Relaxed surfaces of IrRhCu2B2 (Cc)

Miller indices refer to the conventional cell with roughly a = 6.5 Å, b = 9.9 Å, c = 5.4 Å, beta = 126.9°. A slab's termination, or an adsorbate's site, needn't be the most stable one. Unless it was free, the lattice is the bulk crystal's, which may come from another functional.

A (10-1) slab (16 B, 16 Cu, 8 Ir and 8 Rh atoms), relaxed in r2SCAN with the first 24 atoms held:
48
Lattice="5.4044 0 0 0 9.8883 0 0 0 24.087" pbc="T T F"
B 3.386 1.191 6.246
B 0.684 3.753 6.246
Cu 2.185 5.173 6.502
Cu 4.887 9.66 6.502
Rh 4.817 5.158 6.931
Rh 2.114 9.674 6.931
Cu 0.967 7.374 6.965
Cu 3.67 7.458 6.965
Ir 4.716 2.416 7.097
Ir 2.013 2.528 7.097
B 0.677 1.07 7.873
B 3.379 3.874 7.873
B 5.158 6.44 8.44
B 2.455 8.392 8.44
Cu 4.164 0.159 8.845
Cu 1.461 4.786 8.845
Rh 1.371 0.117 9.532
Rh 4.073 4.827 9.532
Cu 3.037 2.382 9.627
Cu 0.335 2.562 9.627
Ir 1.104 7.309 9.722
Ir 3.806 7.524 9.722
B 2.518 6.001 10.503
B 5.22 8.831 10.503
B 1.695 1.444 11.075
B 4.397 3.5 11.075
Cu 0.769 5.048 11.385
Cu 3.471 9.784 11.385
Rh 3.377 5.054 12.122
Cu 5.014 7.298 12.146
Cu 2.312 7.534 12.146
Rh 0.675 9.779 12.122
Ir 3.071 2.351 12.29
Ir 0.369 2.593 12.29
B 4.489 1.06 13.113
B 1.787 3.884 13.113
B 3.91 6.215 13.761
B 1.208 8.618 13.761
Cu 2.741 0.241 14.25
Cu 0.039 4.703 14.25
Rh 5.361 0.206 14.697
Cu 1.372 2.436 14.735
Cu 4.074 2.509 14.735
Rh 2.659 4.738 14.697
Ir 5.309 7.332 14.761
Ir 2.607 7.5 14.761
B 1.289 6.022 15.427
B 3.991 8.811 15.427

A (10-1) slab with H2O added as an adsorbate (32 B, 32 Cu, 2 H, 16 Ir, 1 O and 16 Rh atoms), relaxed in r2SCAN with the first 48 atoms held:
99
Lattice="-10.8089 0 0 -5.4044 -9.8883 0 0 0 24.087" pbc="T T F"
B -12.827 -8.697 6.246
B -7.422 -8.697 6.246
B -10.125 -6.135 6.246
B -4.72 -6.135 6.246
Cu -8.624 -4.716 6.502
Cu -3.22 -4.716 6.502
Cu -5.922 -0.229 6.502
Cu -0.517 -0.229 6.502
Rh -11.397 -4.73 6.931
Rh -5.992 -4.73 6.931
Rh -8.695 -0.214 6.931
Rh -3.29 -0.214 6.931
Cu -9.841 -2.514 6.965
Cu -4.437 -2.514 6.965
Cu -7.139 -2.43 6.965
Cu -1.735 -2.43 6.965
Ir -11.498 -7.472 7.097
Ir -6.093 -7.472 7.097
Ir -14.2 -7.36 7.097
Ir -8.795 -7.36 7.097
B -15.536 -8.818 7.873
B -10.132 -8.818 7.873
B -12.834 -6.015 7.873
B -7.43 -6.015 7.873
B -11.056 -3.448 8.44
B -5.651 -3.448 8.44
B -8.354 -1.496 8.44
B -2.949 -1.496 8.44
Cu -12.05 -9.73 8.845
Cu -6.645 -9.73 8.845
Cu -9.347 -5.103 8.845
Cu -3.943 -5.103 8.845
Rh -14.842 -9.771 9.532
Rh -9.438 -9.771 9.532
Rh -12.14 -5.062 9.532
Rh -6.736 -5.062 9.532
Cu -13.176 -7.506 9.627
Cu -7.771 -7.506 9.627
Cu -10.474 -7.327 9.627
Cu -5.069 -7.327 9.627
Ir -9.705 -2.58 9.722
Ir -4.3 -2.58 9.722
Ir -7.002 -2.365 9.722
Ir -1.598 -2.365 9.722
B -8.291 -3.887 10.503
B -2.887 -3.887 10.503
B -10.993 -1.057 10.503
B -5.589 -1.057 10.503
B -9.099 -8.451 11.077
B -14.513 -8.449 11.07
B -11.814 -6.387 11.07
B -6.42 -6.393 11.076
Cu -10.041 -4.843 11.382
Cu -4.636 -4.84 11.378
Cu -7.333 -0.108 11.385
Cu -1.93 -0.106 11.39
Rh -12.838 -4.837 12.121
Rh -7.445 -4.841 12.122
Cu -11.194 -2.59 12.15
Cu -5.793 -2.597 12.148
Cu -8.492 -2.357 12.147
Rh -10.132 -0.108 12.118
Rh -4.725 -0.117 12.123
Cu -3.091 -2.359 12.15
Ir -13.138 -7.542 12.283
Ir -7.732 -7.546 12.312
Ir -10.44 -7.303 12.277
Ir -5.038 -7.3 12.284
B -11.718 -8.834 13.109
B -9.03 -6.017 13.114
B -3.617 -6.001 13.087
B -6.313 -8.808 13.152
B -9.622 -1.297 13.742
B -12.326 -3.684 13.764
B -6.929 -3.668 13.757
B -4.217 -1.291 13.763
Cu -5.363 -5.157 14.132
Cu -13.472 -9.675 14.231
Cu -8.069 -9.679 14.215
Cu -10.796 -5.195 14.242
Rh -10.866 -9.703 14.698
Rh -5.444 -9.723 14.694
Cu -14.758 -7.509 14.671
Cu -9.484 -7.466 14.72
Cu -12.139 -7.393 14.737
Rh -13.581 -5.162 14.696
Rh -8.183 -5.143 14.693
Cu -6.772 -7.403 14.799
Ir -10.93 -2.569 14.764
Ir -5.523 -2.57 14.771
Ir -8.226 -2.391 14.77
Ir -2.821 -2.403 14.772
B -9.551 -3.875 15.424
B -4.143 -3.891 15.432
B -6.834 -1.088 15.441
B -1.433 -1.09 15.442
O -6.367 -7.002 16.824
H -5.655 -6.346 16.872
H -5.99 -7.824 17.167

A (10-1) slab with H2O added as an adsorbate (32 B, 32 Cu, 2 H, 16 Ir, 1 O and 16 Rh atoms), relaxed in r2SCAN with the first 48 atoms held:
99
Lattice="-10.8089 0 0 -5.4044 -9.8883 0 0 0 24.087" pbc="T T F"
B -9.559 -3.876 6.139
B -4.154 -3.876 6.139
B -6.857 -1.068 6.139
B -1.452 -1.068 6.139
Cu -14.867 -7.453 6.841
Cu -9.462 -7.453 6.841
Cu -12.164 -7.38 6.841
Cu -6.76 -7.38 6.841
Ir -10.951 -2.563 6.79
Ir -5.546 -2.563 6.79
Ir -8.249 -2.382 6.79
Ir -2.844 -2.382 6.79
Rh -10.88 -9.69 6.884
Rh -5.476 -9.69 6.884
Rh -13.583 -5.143 6.884
Rh -8.178 -5.143 6.884
Cu -13.503 -9.651 7.345
Cu -8.099 -9.651 7.345
Cu -10.801 -5.182 7.345
Cu -5.397 -5.182 7.345
B -12.354 -3.656 7.821
B -6.95 -3.656 7.821
B -9.652 -1.288 7.821
B -4.248 -1.288 7.821
B -11.738 -8.831 8.469
B -6.334 -8.831 8.469
B -9.036 -6.001 8.469
B -3.632 -6.001 8.469
Ir -13.138 -7.524 9.282
Ir -7.734 -7.524 9.282
Ir -10.436 -7.309 9.282
Ir -5.032 -7.309 9.282
Cu -11.205 -2.562 9.378
Cu -5.801 -2.562 9.378
Cu -8.503 -2.382 9.378
Cu -3.098 -2.382 9.378
Rh -12.872 -4.827 9.473
Rh -7.467 -4.827 9.473
Rh -10.169 -0.117 9.473
Rh -4.765 -0.117 9.473
Cu -10.053 -4.846 10.237
Cu -4.649 -4.846 10.237
Cu -7.351 -0.098 10.237
Cu -1.946 -0.098 10.237
B -14.496 -8.45 10.503
B -9.091 -8.45 10.503
B -11.794 -6.383 10.503
B -6.389 -6.383 10.503
B -8.303 -3.881 11.069
B -2.903 -3.887 11.066
B -11.004 -1.062 11.065
B -5.605 -1.051 11.075
Ir -9.758 -2.605 11.831
Ir -4.354 -2.6 11.823
Ir -7.056 -2.332 11.834
Ir -1.648 -2.348 11.82
Cu -13.207 -7.456 11.952
Cu -10.514 -7.392 11.952
Cu -7.816 -7.436 11.951
Cu -5.111 -7.389 11.951
Rh -14.843 -9.813 12.05
Rh -9.442 -9.814 12.055
Rh -12.136 -5.021 12.053
Rh -6.735 -5.015 12.052
Cu -6.647 -9.708 12.72
Cu -9.348 -5.129 12.732
Cu -3.946 -5.12 12.731
Cu -12.029 -9.749 12.86
B -5.695 -3.42 13.143
B -8.405 -1.513 13.148
B -2.966 -1.511 13.131
B -11.094 -3.423 13.153
B -15.544 -8.821 13.697
B -10.127 -8.84 13.717
B -12.831 -6.009 13.699
B -7.424 -6.006 13.705
Ir -11.497 -7.474 14.475
Ir -6.092 -7.464 14.487
Ir -14.204 -7.359 14.472
Ir -8.793 -7.364 14.481
Cu -4.346 -2.57 14.533
Rh -11.394 -4.739 14.649
Cu -9.848 -2.523 14.611
Cu -7.188 -2.457 14.571
Cu -1.721 -2.434 14.6
Rh -3.263 -0.209 14.64
Rh -5.982 -4.726 14.651
Rh -8.72 -0.215 14.657
Cu -8.62 -4.715 15.078
Cu -3.207 -4.734 15.083
Cu -0.524 -0.229 15.071
B -12.847 -8.69 15.313
B -7.416 -8.693 15.344
B -10.12 -6.142 15.332
B -4.717 -6.135 15.342
Cu -5.892 -0.163 15.281
H -5.712 -1.915 17.115
H -4.403 -1.115 17.1
O -5.367 -1.01 17.128

A (10-1) slab with NH3 added as an adsorbate (32 B, 32 Cu, 3 H, 16 Ir, 1 N and 16 Rh atoms), relaxed in r2SCAN with the first 48 atoms held:
100
Lattice="-10.8089 0 0 -5.4044 -9.8883 0 0 0 24.087" pbc="T T F"
B -12.827 -8.697 6.246
B -7.422 -8.697 6.246
B -10.125 -6.135 6.246
B -4.72 -6.135 6.246
Cu -8.624 -4.716 6.502
Cu -3.22 -4.716 6.502
Cu -5.922 -0.229 6.502
Cu -0.517 -0.229 6.502
Rh -11.397 -4.73 6.931
Rh -5.992 -4.73 6.931
Rh -8.695 -0.214 6.931
Rh -3.29 -0.214 6.931
Cu -9.841 -2.514 6.965
Cu -4.437 -2.514 6.965
Cu -7.139 -2.43 6.965
Cu -1.735 -2.43 6.965
Ir -11.498 -7.472 7.097
Ir -6.093 -7.472 7.097
Ir -14.2 -7.36 7.097
Ir -8.795 -7.36 7.097
B -15.536 -8.818 7.873
B -10.132 -8.818 7.873
B -12.834 -6.015 7.873
B -7.43 -6.015 7.873
B -11.056 -3.448 8.44
B -5.651 -3.448 8.44
B -8.354 -1.496 8.44
B -2.949 -1.496 8.44
Cu -12.05 -9.73 8.845
Cu -6.645 -9.73 8.845
Cu -9.347 -5.103 8.845
Cu -3.943 -5.103 8.845
Rh -14.842 -9.771 9.532
Rh -9.438 -9.771 9.532
Rh -12.14 -5.062 9.532
Rh -6.736 -5.062 9.532
Cu -13.176 -7.506 9.627
Cu -7.771 -7.506 9.627
Cu -10.474 -7.327 9.627
Cu -5.069 -7.327 9.627
Ir -9.705 -2.58 9.722
Ir -4.3 -2.58 9.722
Ir -7.002 -2.365 9.722
Ir -1.598 -2.365 9.722
B -8.291 -3.887 10.503
B -2.887 -3.887 10.503
B -10.993 -1.057 10.503
B -5.589 -1.057 10.503
B -14.518 -8.448 11.077
B -9.11 -8.446 11.077
B -11.818 -6.389 11.073
B -6.407 -6.38 11.076
Cu -10.04 -4.841 11.385
Cu -4.632 -4.838 11.388
Cu -7.338 -0.109 11.389
Cu -1.929 -0.094 11.383
Rh -12.833 -4.836 12.121
Rh -7.434 -4.825 12.115
Cu -11.193 -2.604 12.135
Rh -10.134 -0.113 12.122
Rh -4.731 -0.11 12.126
Cu -5.802 -2.587 12.153
Cu -8.501 -2.352 12.155
Cu -3.091 -2.353 12.15
Ir -13.142 -7.539 12.291
Ir -7.739 -7.527 12.287
Ir -10.44 -7.298 12.283
Ir -5.035 -7.295 12.29
B -11.72 -8.82 13.119
B -6.324 -8.814 13.118
B -9.032 -5.998 13.112
B -3.615 -6.004 13.113
B -12.299 -3.675 13.765
B -6.913 -3.669 13.77
B -9.587 -1.274 13.762
B -4.196 -1.27 13.768
Cu -13.467 -9.652 14.242
Cu -8.068 -9.642 14.257
Cu -10.753 -5.158 14.263
Cu -5.373 -5.186 14.256
Rh -10.853 -9.682 14.702
Rh -5.444 -9.673 14.689
Cu -14.839 -7.448 14.734
Cu -12.12 -7.357 14.731
Cu -6.757 -7.358 14.735
Rh -13.556 -5.142 14.698
Rh -8.161 -5.138 14.684
Cu -9.458 -7.428 14.75
Ir -5.503 -2.559 14.771
Ir -10.906 -2.54 14.754
Ir -8.207 -2.392 14.795
Ir -2.796 -2.389 14.767
B -4.116 -3.87 15.437
B -6.822 -1.081 15.435
B -1.397 -1.08 15.425
B -9.53 -3.831 15.668
N -9.738 -4.091 17.239
H -10.429 -4.829 17.37
H -8.869 -4.387 17.682
H -10.076 -3.244 17.695

A (10-1) slab with NH3 added as an adsorbate (32 B, 32 Cu, 3 H, 16 Ir, 1 N and 16 Rh atoms), relaxed in r2SCAN with the first 48 atoms held:
100
Lattice="-10.8089 0 0 -5.4044 -9.8883 0 0 0 24.087" pbc="T T F"
B -9.559 -3.876 6.139
B -4.154 -3.876 6.139
B -6.857 -1.068 6.139
B -1.452 -1.068 6.139
Cu -14.867 -7.453 6.841
Cu -9.462 -7.453 6.841
Cu -12.164 -7.38 6.841
Cu -6.76 -7.38 6.841
Ir -10.951 -2.563 6.79
Ir -5.546 -2.563 6.79
Ir -8.249 -2.382 6.79
Ir -2.844 -2.382 6.79
Rh -10.88 -9.69 6.884
Rh -5.476 -9.69 6.884
Rh -13.583 -5.143 6.884
Rh -8.178 -5.143 6.884
Cu -13.503 -9.651 7.345
Cu -8.099 -9.651 7.345
Cu -10.801 -5.182 7.345
Cu -5.397 -5.182 7.345
B -12.354 -3.656 7.821
B -6.95 -3.656 7.821
B -9.652 -1.288 7.821
B -4.248 -1.288 7.821
B -11.738 -8.831 8.469
B -6.334 -8.831 8.469
B -9.036 -6.001 8.469
B -3.632 -6.001 8.469
Ir -13.138 -7.524 9.282
Ir -7.734 -7.524 9.282
Ir -10.436 -7.309 9.282
Ir -5.032 -7.309 9.282
Cu -11.205 -2.562 9.378
Cu -5.801 -2.562 9.378
Cu -8.503 -2.382 9.378
Cu -3.098 -2.382 9.378
Rh -12.872 -4.827 9.473
Rh -7.467 -4.827 9.473
Rh -10.169 -0.117 9.473
Rh -4.765 -0.117 9.473
Cu -10.053 -4.846 10.237
Cu -4.649 -4.846 10.237
Cu -7.351 -0.098 10.237
Cu -1.946 -0.098 10.237
B -14.496 -8.45 10.503
B -9.091 -8.45 10.503
B -11.794 -6.383 10.503
B -6.389 -6.383 10.503
B -8.304 -3.886 11.071
B -2.893 -3.886 11.074
B -11.001 -1.057 11.073
B -5.596 -1.064 11.067
Ir -9.753 -2.599 11.836
Ir -4.348 -2.604 11.834
Ir -7.048 -2.349 11.83
Ir -1.646 -2.339 11.833
Cu -5.122 -7.405 11.945
Cu -13.235 -7.429 11.958
Cu -10.522 -7.393 11.963
Cu -7.819 -7.44 11.952
Rh -14.829 -9.813 12.051
Rh -9.429 -9.812 12.056
Rh -12.139 -5.022 12.054
Rh -6.731 -5.023 12.056
Cu -12.046 -9.688 12.673
Cu -6.646 -9.696 12.726
Cu -9.344 -5.13 12.715
Cu -3.943 -5.139 12.722
B -5.68 -3.432 13.148
B -8.371 -1.519 13.149
B -11.086 -3.427 13.155
B -2.984 -1.531 13.158
B -15.464 -8.803 13.706
B -10.121 -8.826 13.718
B -12.766 -6.07 13.704
B -7.403 -6.018 13.712
Ir -6.051 -7.472 14.478
Ir -14.153 -7.368 14.529
Ir -8.762 -7.379 14.49
Ir -11.462 -7.504 14.571
Rh -11.357 -4.759 14.641
Cu -9.825 -2.479 14.596
Cu -4.435 -2.523 14.606
Cu -1.721 -2.451 14.6
Cu -7.142 -2.441 14.613
Rh -8.626 -0.193 14.649
Rh -5.975 -4.733 14.654
Rh -3.276 -0.23 14.659
Cu -3.174 -4.709 15.041
Cu -5.939 -0.251 14.978
Cu -0.453 -0.245 15.033
Cu -8.618 -4.723 15.051
B -7.372 -8.728 15.294
B -4.673 -6.122 15.325
B -10.097 -6.164 15.368
B -12.823 -8.626 15.654
N -12.812 -8.569 17.263
H -11.863 -8.652 17.626
H -13.194 -7.67 17.555
H -13.384 -9.314 17.658

A (021) slab (12 B, 12 Cu, 6 Ir and 6 Rh atoms), relaxed in r2SCAN with the first 18 atoms held:
36
Lattice="6.55 0 0 0.0304 6.4964 0 0 0 23.655" pbc="T T F"
Cu 0.732 2.127 6.22
Ir 0.644 4.919 6.569
B 1.533 0.164 6.913
B 5.122 4.931 6.939
Rh 3.645 6.351 6.851
Cu 3.198 3.727 7.013
Cu 6.034 0.496 7.609
B 4.228 1.686 7.554
B 1.207 3.435 7.816
Ir 5.593 3.213 7.93
Rh 2.164 1.633 8.21
Cu 1.949 5.385 8.749
Cu 4.616 5.389 9.163
Ir 4.384 1.599 9.71
Rh 0.909 3.214 9.964
B 5.313 3.388 10.062
Cu 0.369 0.505 10.242
B 2.337 1.763 10.327
B 1.41 5.001 10.826
Cu 3.328 3.756 10.95
B 4.941 0.128 11.075
Ir 2.85 6.463 11.195
Rh 5.849 4.827 11.431
Cu 5.675 2.1 11.956
Cu 1.734 2.075 12.368
Ir 1.526 4.874 12.929
Rh 4.688 6.443 13.23
B 2.493 0.159 13.324
Cu 4.208 3.688 13.56
B 6.036 4.895 13.61
Cu 0.475 0.421 14.166
B 5.123 1.637 14.247
Ir 0.077 3.012 14.199
B 2.162 3.362 14.165
Rh 3.039 1.621 14.612
Cu 3.028 5.346 14.914

A (021) slab with H2O added as an adsorbate (12 B, 12 Cu, 2 H, 6 Ir, 1 O and 6 Rh atoms), relaxed in r2SCAN with the first 18 atoms held:
39
Lattice="0.0304 6.4964 0 -6.55 0 0 0 0 23.655" pbc="T T F"
Cu -5.818 2.127 6.22
Ir -5.906 4.919 6.569
B -5.017 0.164 6.913
B -1.428 4.931 6.939
Rh -2.905 6.351 6.851
Cu -3.352 3.727 7.013
Cu -0.516 0.496 7.609
B -2.322 1.686 7.554
B -5.343 3.435 7.816
Ir -0.957 3.213 7.93
Rh -4.386 1.633 8.21
Cu -4.602 5.385 8.749
Cu -1.934 5.389 9.163
Ir -2.166 1.599 9.71
Rh -5.641 3.214 9.964
B -1.237 3.388 10.062
Cu -6.181 0.505 10.242
B -4.214 1.763 10.327
B -5.143 5.002 10.831
Cu -3.227 3.761 10.932
B -1.607 0.131 11.073
Ir -3.7 6.464 11.198
Rh -0.697 4.83 11.429
Cu -0.868 2.109 11.95
Cu -4.819 2.071 12.37
Ir -5.02 4.885 12.942
Rh -1.854 6.464 13.216
B -4.029 0.137 13.349
Cu -2.361 3.695 13.472
B -0.516 4.916 13.606
B -4.407 3.352 14.146
Cu -6.067 0.445 14.153
Ir -6.495 3.036 14.213
B -1.421 1.647 14.276
Rh -3.501 1.637 14.606
Cu -3.537 5.313 14.959
H -1.849 4.135 16.258
O -2.381 4.888 16.578
H -1.752 5.622 16.601
